Relaxed structures: amorphous In48Si30Sn22 oxide

A learned potential made each cell by melting and quenching, and DFT then relaxed it at 0 K.

A cell of the glass, with its volume free (In18O65Si11Sn8), relaxed in r2SCAN+rVV10:
102
Lattice="11.0359 0 0 0 11.0359 0 0 0 11.0359" pbc="T T T"
O 3.011 0.761 0.066
O 5.074 9.451 0.089
In 7.058 10.156 0.126
O 10.444 4.452 0.307
O 5.511 3.494 0.352
Sn 3.175 9.868 0.541
O 8.265 3.22 0.763
O 5.217 6.697 0.791
In 1.209 5.21 1.075
O 1.043 10.062 1.105
In 10.563 8.324 1.169
Sn 6.783 2.091 1.323
Si 6.83 6.649 1.28
O 2.817 8.076 1.434
O 7.536 0.203 1.793
Si 3.975 7.012 1.832
O 4.908 1.65 1.958
O 7.293 8.055 2.007
O 3.173 5.627 2.088
O 0.276 1.303 2.253
O 11.032 6.612 2.265
O 3.733 10.4 2.548
Si 0.37 10.698 2.483
O 6.807 5.68 2.594
O 10.012 9.838 2.566
O 1.386 3.871 2.796
Si 4.005 0.916 3.001
O 4.636 7.661 3.184
O 2.56 1.611 3.289
Si 1.099 2.364 3.259
O 7.223 2.553 3.256
In 8.114 10.204 3.373
O 9.768 3.99 3.57
O 1.202 10.288 3.805
Sn 6.626 7.39 3.93
In 2.896 8.913 3.866
In 6.272 4.197 4.065
In 2.849 5.106 4.119
In 10.348 5.873 4.068
O 4.249 3.578 4.321
Sn 8.905 2.568 4.534
O 2.015 7.191 4.46
O 6.62 9.323 4.508
O 8.959 0.566 4.612
O 4.645 1.008 4.554
O 8.474 6.962 4.642
O 0.419 2.117 4.731
O 5.718 5.993 4.993
O 1.06 5.029 5.332
Si 4.097 2.359 5.413
In 1.692 0.358 5.579
O 7.54 3.606 5.58
O 3.28 10.002 5.596
O 10.899 7.15 5.715
Si 1.543 6.596 5.98
In 5.322 10.177 6.005
O 2.651 2.142 6.073
O 3.194 5.811 6.144
O 5.219 2.647 6.505
In 8.945 0.117 6.636
In 0.39 3.463 6.578
Sn 9.044 6.914 6.63
O 6.801 0.508 6.7
O 9.535 2.317 6.652
O 9.792 4.955 6.738
O 0.147 10.707 6.715
In 5.089 6.343 6.925
O 8.715 8.963 6.933
O 5.199 8.46 7.097
O 7.333 5.823 7.402
O 1.691 7.323 7.423
Sn 8.217 3.926 7.46
Si 5.973 1.66 7.575
O 1.284 3.939 8.335
O 4.85 0.838 8.386
O 6.913 2.702 8.376
Si 0.181 10.708 8.356
O 9.555 7.114 8.6
O 9.574 10.975 8.652
O 1.246 0.73 8.845
O 4.982 6.546 8.977
Sn 8.992 9.01 8.982
O 0.219 9.209 9.03
O 3.922 3.75 9.171
In 5.045 8.643 9.165
Sn 1.507 7.585 9.306
O 7.042 9.327 9.254
O 9.06 3.979 9.355
Si 2.38 4.241 9.456
O 2.922 8.894 9.761
O 2.359 5.81 10.003
In 5.468 5.025 10.147
In 4.566 1.891 10.219
In 9.446 5.898 10.206
O 6.425 1.054 10.67
In 1.144 1.563 10.721
O 10.207 1.799 10.653
O 0.23 7.011 10.738
Si 9.487 3.207 10.795
O 1.974 3.481 10.885
O 7.514 6.149 10.959
O 9.009 8.972 10.993

A cell of the glass, with its volume free (In16O62Si11Sn8), relaxed in r2SCAN+rVV10:
97
Lattice="10.7719 0 0 0 10.7719 0 0 0 10.7719" pbc="T T T"
In 1.583 6.577 0.067
Sn 6.267 2.86 0.208
O 0.646 9.908 0.208
In 5.138 6.418 0.401
In 7.573 9.067 0.387
O 5.392 4.408 1.042
In 0.614 3.47 1.053
O 8.975 7.531 1.073
Si 4.824 9.704 1.1
O 8.806 10.736 1.108
O 2.721 2.857 1.348
O 3.489 10.624 1.312
O 3.137 5.884 1.557
O 4.45 8.166 1.577
O 1.087 7.699 1.737
O 6.956 1.907 1.772
O 9.503 2.409 2.013
In 1.567 9.733 2.134
O 6.138 9.884 2.139
Si 8.377 1.175 2.157
O 8.372 5.109 2.225
O 1.046 0.984 2.314
Si 8.32 6.713 2.32
In 3.88 4.084 2.515
O 6.752 7.077 2.524
O 0.374 4.857 2.576
Sn 1.976 6.609 3.16
Sn 9.461 3.892 3.393
O 9.231 7.3 3.525
Sn 5.665 8.402 3.501
O 8.403 0.521 3.603
O 2.457 8.511 3.814
Si 1.047 1.453 3.864
O 5.337 4.016 4.035
O 2.82 5.043 4.138
O 2.562 2.007 4.291
O 0.197 2.811 4.362
O 0.478 0.131 4.575
O 7.962 3.155 4.551
O 4.586 7.134 4.61
O 5.891 1.518 4.849
O 0.781 6.71 4.832
Si 9.971 6.668 4.766
O 4.787 9.76 4.762
Si 6.374 3.075 4.86
O 7.187 8.718 4.965
O 9.519 5.125 5.068
In 7.38 0.084 5.257
In 3.902 0.805 5.261
In 1.61 4.021 5.501
Sn 3.367 8.503 5.695
In 4.84 5.389 5.779
O 6.911 6.278 6.032
O 9.335 7.513 6.029
Si 7.643 7.698 6.171
O 2.569 10.233 6.269
O 6.295 3.742 6.371
In 0.393 10.464 6.504
O 3.535 3.96 6.586
O 8.973 10.397 6.642
In 8.174 4.557 6.69
O 3.346 6.76 6.879
O 1.636 2.397 7.015
O 4.258 1.478 7.226
O 0.797 5.06 7.192
O 0.908 8.459 7.243
Si 3.22 2.676 7.543
O 6.724 0.126 7.585
O 7.51 8.409 7.602
Sn 10.724 6.784 7.675
O 4.458 8.761 7.733
O 9.354 3.222 7.933
Si 8.006 9.942 7.896
O 8.918 5.959 8.053
Si 3.896 7.337 8.36
O 0.196 0.151 8.477
In 4.922 10.697 8.622
In 0.739 3.487 8.663
O 2.99 2.963 9.112
O 4.711 6.209 9.127
In 1.494 9.389 9.136
O 2.978 0.044 9.368
Si 8.654 3.254 9.413
O 7.103 3.786 9.427
O 8.602 9.851 9.403
O 2.716 7.735 9.465
O 10.7 7.238 9.614
O 8.571 1.761 10.001
In 8.77 6.249 10.132
Sn 10.052 0.421 10.267
O 4.986 1.573 10.289
O 0.722 1.967 10.349
O 1.28 4.694 10.26
O 9.474 4.252 10.406
O 6.922 7.176 10.409
O 5.586 9.703 10.429
Sn 2.95 1.548 10.655

A cell of the glass, with its volume free (In18O65Si11Sn8), relaxed in r2SCAN+rVV10:
102
Lattice="11.1014 0 0 0 11.1014 0 0 0 11.1014" pbc="T T T"
O 8.347 0.445 0.05
In 10.502 7.818 0.086
O 0.058 5.234 0.188
O 9.128 2.89 0.272
In 3.268 8.479 0.35
In 7.147 9.843 0.374
O 2.715 10.504 0.762
O 0.207 1.38 0.914
O 1.303 8.222 0.92
O 8.513 8.419 0.989
Sn 0.771 10.581 1.091
O 6.586 2.905 1.228
In 4.576 3.748 1.307
O 8.114 5.577 1.3
O 5.725 11.052 1.262
Si 9.972 2.096 1.472
O 4.486 7.476 1.552
O 2.388 3.564 2.31
In 0.722 4.835 2.251
O 10.546 6.948 2.287
O 10.196 3.42 2.431
O 9.123 1.092 2.488
Sn 8.53 7.125 2.513
In 6.26 1.3 2.634
In 8.085 4.017 2.64
O 4.902 5.157 2.676
O 2.344 6.381 2.712
O 4.36 2.095 2.813
Si 4.034 6.508 2.76
O 0.135 9.832 2.78
Sn 1.07 8.052 3.028
Si 3.04 2.715 3.542
O 7.695 8.436 3.721
O 2.618 9.036 3.775
O 7.396 2.59 3.949
O 8.308 5.67 3.997
O 7.037 0.006 4.082
O 2.06 1.542 4.122
O 4.45 7.179 4.203
O 0.395 4.929 4.262
Sn 9.061 0.891 4.462
Si 3.796 8.552 4.749
O 3.596 3.623 4.763
O 4.788 9.85 4.758
O 9.531 10.051 4.944
O 0.586 7.539 4.993
Si 8.308 8.955 5.109
O 10.753 1.649 5.29
Si 6.082 10.592 5.298
Si 1.234 1.36 5.505
Si 0.624 5.918 5.46
O 9.035 7.783 5.943
In 6.792 2.659 5.952
Sn 8.744 5.731 5.965
O 7.099 9.547 6.075
O 1.439 10.96 6.185
O 5.662 0.728 6.293
O 8.309 1.201 6.262
O 8.548 3.803 6.322
O 2.038 5.639 6.269
O 3.416 8.296 6.318
In 11.025 9.202 6.378
O 1.792 2.483 6.6
Sn 3.487 4.049 6.641
O 10.604 5.751 6.609
O 5.53 3.916 6.854
In 9.647 2.568 7.52
O 7.55 6.203 7.45
In 2.932 10.017 7.493
O 3.978 5.658 7.808
Sn 2.474 6.979 7.809
O 1.329 8.62 7.791
O 9.663 9.493 7.89
O 5.057 9.707 8
In 6.611 0.135 8.135
O 3.561 2.963 8.408
In 8.245 7.971 8.371
O 10.864 1.219 8.482
In 1.689 1.744 8.6
In 5.938 5.288 8.55
O 8.19 1.547 8.723
O 10.397 4.144 9.028
O 2.878 0.183 9.098
O 1.303 6.111 9.164
O 6.128 7.366 9.151
Si 5.082 8.576 9.181
O 3.51 8.026 9.289
O 7.537 9.739 9.327
In 9.532 10.942 9.416
O 5.769 1.239 9.701
O 7.225 4.082 9.716
Si 0.579 4.826 9.772
O 9.36 6.882 9.784
Si 3.404 3.538 9.922
O 1.724 3.628 9.909
O 4.333 4.746 10.42
Sn 7.378 2.16 10.519
In 8.941 4.966 10.513
O 5.11 9.373 10.613
O 10.801 9.861 10.679
In 4.244 0.383 10.844
O 3.621 2.383 11.048
